Relaxed structures from a DFT study of the reaction O-Hf(OMe)3* + H2O → O-Hf(OH)(OMe)2* + MeOH (co-reactant's ligand exchange; following O-H* + Hf(OMe)4 → O-Hf(OMe)3* + MeOH; the grafted Hf is bonded to two O of the surface) on hydroxylated monoclinic HfO2(-111), with 2.3 terminal OH and 2.3 bridging OH per nm²

They can include metastable forms and reference structures, such as a clean host or a free molecule. Learned potentials proposed many of the starting structures, and made any amorphous part.

A slab (C2H18Hf37O81), relaxed in r2SCAN+rVV10 with the first 45 atoms held:
138
Lattice="11.8704 0 0 -4.9449 11.0328 0 0 0 32.5" pbc="T T F"
H 5.751 0.775 6.004
H 0.148 4.439 6
H 6.411 8.122 6.001
O 6.536 0.742 6.556
O 0.933 4.409 6.553
O 7.196 8.091 6.554
H 7.313 2.317 6.789
H 1.708 5.995 6.787
H -3.897 9.674 6.787
O 7.827 3.063 7.194
O 2.221 6.74 7.193
O -3.384 10.418 7.194
O 10.59 0.437 7.717
O 4.985 4.115 7.717
O -0.62 7.793 7.717
O 4.18 0.523 7.891
O -1.425 4.201 7.891
O 4.84 7.878 7.891
O 1.743 1.992 8.309
Hf 9.5 2.307 8.263
O 8.008 5.67 8.308
Hf 3.895 5.984 8.263
O 2.403 9.348 8.307
Hf -1.71 9.662 8.263
Hf 6.26 0.164 8.485
O 8.253 0.694 8.528
Hf 3.756 2.563 8.468
Hf 0.655 3.841 8.484
O 2.648 4.372 8.528
Hf -1.849 6.241 8.467
Hf 6.92 7.519 8.484
O -2.957 8.05 8.527
Hf 4.416 9.918 8.467
Hf 0.508 0.409 8.787
Hf 6.774 4.087 8.787
Hf 1.168 7.764 8.787
O 5.817 2.116 9.188
O 0.213 5.793 9.187
O 6.478 9.47 9.187
O -0.556 2.245 9.378
O 5.71 5.923 9.378
O 0.104 9.6 9.378
O 8.502 3.201 9.728
O 2.897 6.879 9.728
O -2.708 10.556 9.728
O 3.696 2.759 10.43
O -1.909 6.455 10.439
O 4.364 10.119 10.433
O 6.608 0.144 10.786
O 1.005 3.825 10.786
O 7.286 7.506 10.804
O 0.209 0.293 10.941
O 6.474 3.981 10.937
O 0.863 7.661 10.946
Hf 5.492 1.974 11.288
Hf -0.127 5.664 11.311
Hf 6.158 9.329 11.294
Hf -0.268 2.275 11.535
Hf 6 5.961 11.541
O 4.223 0.414 11.626
O -1.385 4.082 11.604
O 4.886 7.771 11.608
Hf 0.39 9.636 11.588
O 9.625 1.674 11.668
Hf 8.511 3.486 11.747
O 4.02 5.366 11.667
Hf 2.901 7.179 11.745
O -1.584 9.032 11.701
Hf -2.689 10.845 11.754
Hf 8.358 0.117 11.976
Hf 2.754 3.809 11.963
Hf -2.822 7.455 12.025
O 1.776 1.788 12.351
O 8.039 5.466 12.367
O 2.432 9.158 12.351
O 7.225 1.942 12.497
O 1.628 5.639 12.498
O -3.967 9.306 12.531
O 4.558 3.019 12.828
O 5.209 10.352 12.844
O -1.07 6.633 12.879
O -0.276 2.54 13.564
O 5.986 6.223 13.573
O 0.372 9.901 13.618
O 8.799 3.474 13.891
O 3.213 7.199 13.905
O 2.422 3.693 14.044
O -2.391 10.89 13.969
O 3.097 11.03 14.079
O -3.163 7.332 14.15
Hf 1.474 1.697 14.489
Hf 7.737 5.342 14.492
Hf 2.107 9.038 14.496
O 6.258 8.753 14.75
O 5.601 1.431 14.781
Hf 7.596 1.927 14.804
Hf 4.5 3.268 14.777
O 0.002 5.043 14.808
Hf 1.99 5.61 14.789
Hf -3.656 9.307 14.778
Hf 5.139 10.568 14.803
Hf -1.099 6.81 14.927
O 0.228 0.108 14.976
Hf -1.27 3.426 15.036
O 6.517 3.786 15.004
Hf 4.995 7.156 15.025
O 0.916 7.433 14.972
Hf -0.598 10.929 15.144
O 9.666 1.559 15.432
O 4.067 5.268 15.411
O -1.51 8.92 15.426
O 3.26 1.783 15.517
O 9.494 5.215 15.541
O 3.928 9.015 15.561
O 0.428 2.692 16.101
O 6.684 6.393 16.107
O 1.173 10.065 16.077
H 0.956 3.443 16.479
H 7.196 7.117 16.517
H 1.68 10.787 16.519
O 1.769 4.975 16.727
O 7.331 1.388 16.759
O -3.755 8.854 16.777
H 2.6 4.925 17.206
O -1.126 7.026 17.153
O -1.226 10.752 17.229
H 8.148 1.353 17.264
Hf -1.977 8.856 17.5
H -0.195 5.32 17.836
H 5.018 1.113 18.042
H 3.29 1.563 18.056
H -1.976 5.365 18.057
C -1.051 5.947 18.091
C 3.998 0.744 18.189
H -0.916 6.35 19.097
H 3.905 0.331 19.195
O -2.047 8.82 19.436
H -2.08 8.786 20.387

A slab (C2H18Hf37O81), relaxed in r2SCAN+rVV10 with the first 45 atoms held:
138
Lattice="11.8704 0 0 -4.9449 11.0328 0 0 0 32.5" pbc="T T F"
H 5.751 0.775 6.004
H 0.148 4.439 6
H 6.411 8.122 6.001
O 6.536 0.742 6.556
O 0.933 4.409 6.553
O 7.196 8.091 6.554
H 7.313 2.317 6.789
H 1.708 5.995 6.787
H -3.897 9.674 6.787
O 7.827 3.063 7.194
O 2.221 6.74 7.193
O -3.384 10.418 7.194
O 10.59 0.437 7.717
O 4.985 4.115 7.717
O -0.62 7.793 7.717
O 4.18 0.523 7.891
O -1.425 4.201 7.891
O 4.84 7.878 7.891
O 1.743 1.992 8.309
Hf 9.5 2.307 8.263
O 8.008 5.67 8.308
Hf 3.895 5.984 8.263
O 2.403 9.348 8.307
Hf -1.71 9.662 8.263
Hf 6.26 0.164 8.485
O 8.253 0.694 8.528
Hf 3.756 2.563 8.468
Hf 0.655 3.841 8.484
O 2.648 4.372 8.528
Hf -1.849 6.241 8.467
Hf 6.92 7.519 8.484
O -2.957 8.05 8.527
Hf 4.416 9.918 8.467
Hf 0.508 0.409 8.787
Hf 6.774 4.087 8.787
Hf 1.168 7.764 8.787
O 5.817 2.116 9.188
O 0.213 5.793 9.187
O 6.478 9.47 9.187
O -0.556 2.245 9.378
O 5.71 5.923 9.378
O 0.104 9.6 9.378
O 8.502 3.201 9.728
O 2.897 6.879 9.728
O -2.708 10.556 9.728
O 3.696 2.759 10.43
O -1.909 6.455 10.439
O 4.364 10.119 10.433
O 6.608 0.144 10.786
O 1.005 3.825 10.786
O 7.286 7.506 10.804
O 0.209 0.292 10.942
O 6.474 3.981 10.937
O 0.863 7.661 10.946
Hf 5.492 1.974 11.288
Hf -0.127 5.664 11.311
Hf 6.158 9.329 11.295
Hf -0.268 2.275 11.535
Hf 6 5.961 11.54
O 4.222 0.414 11.626
O -1.385 4.082 11.604
O 4.886 7.771 11.608
Hf 0.39 9.636 11.588
O 9.625 1.674 11.668
Hf 8.511 3.486 11.747
O 4.02 5.366 11.667
Hf 2.902 7.18 11.745
O -1.584 9.032 11.701
Hf -2.689 10.845 11.755
Hf 8.358 0.117 11.977
Hf 2.754 3.808 11.963
Hf -2.822 7.454 12.026
O 1.776 1.788 12.351
O 8.039 5.466 12.367
O 2.432 9.158 12.351
O 7.225 1.942 12.497
O 1.628 5.639 12.498
O -3.967 9.305 12.532
O 4.558 3.02 12.827
O 5.209 10.352 12.844
O -1.069 6.634 12.879
O -0.276 2.54 13.564
O 5.986 6.223 13.573
O 0.372 9.9 13.618
O 8.799 3.474 13.892
O 3.213 7.199 13.905
O 2.422 3.693 14.043
O -2.391 10.89 13.969
O 3.097 11.03 14.079
O -3.163 7.331 14.151
Hf 1.474 1.697 14.489
Hf 7.737 5.341 14.492
Hf 2.108 9.038 14.496
O 5.601 1.431 14.78
Hf 7.595 1.927 14.804
Hf 4.5 3.268 14.777
O 0.003 5.043 14.808
Hf 1.99 5.61 14.789
O 6.258 8.754 14.75
Hf -3.656 9.307 14.777
Hf 5.139 10.568 14.803
Hf -1.099 6.81 14.927
O 0.228 0.108 14.976
Hf -1.27 3.427 15.036
O 6.517 3.786 15.003
Hf 4.995 7.156 15.025
O 0.916 7.433 14.972
Hf -0.598 10.929 15.143
O 9.666 1.559 15.433
O 4.068 5.268 15.409
O -1.511 8.919 15.427
O 3.26 1.783 15.517
O 9.494 5.215 15.54
O 3.928 9.015 15.561
O 0.427 2.692 16.101
O 6.684 6.392 16.107
O 1.172 10.066 16.077
H 0.956 3.442 16.479
H 7.195 7.117 16.517
H 1.679 10.787 16.519
O 1.77 4.974 16.726
O 7.33 1.387 16.759
O -3.756 8.853 16.777
H 2.601 4.926 17.205
O -1.127 7.025 17.154
O -1.227 10.753 17.229
H 8.146 1.352 17.265
Hf -1.978 8.856 17.499
H -0.174 5.333 17.843
H 5.016 1.114 18.042
H -1.958 5.343 18.037
H 3.289 1.566 18.05
C -1.046 5.942 18.089
C 3.996 0.747 18.188
H -0.932 6.342 19.098
H 3.899 0.336 19.194
O -2.052 8.82 19.435
H -2.125 8.794 20.384
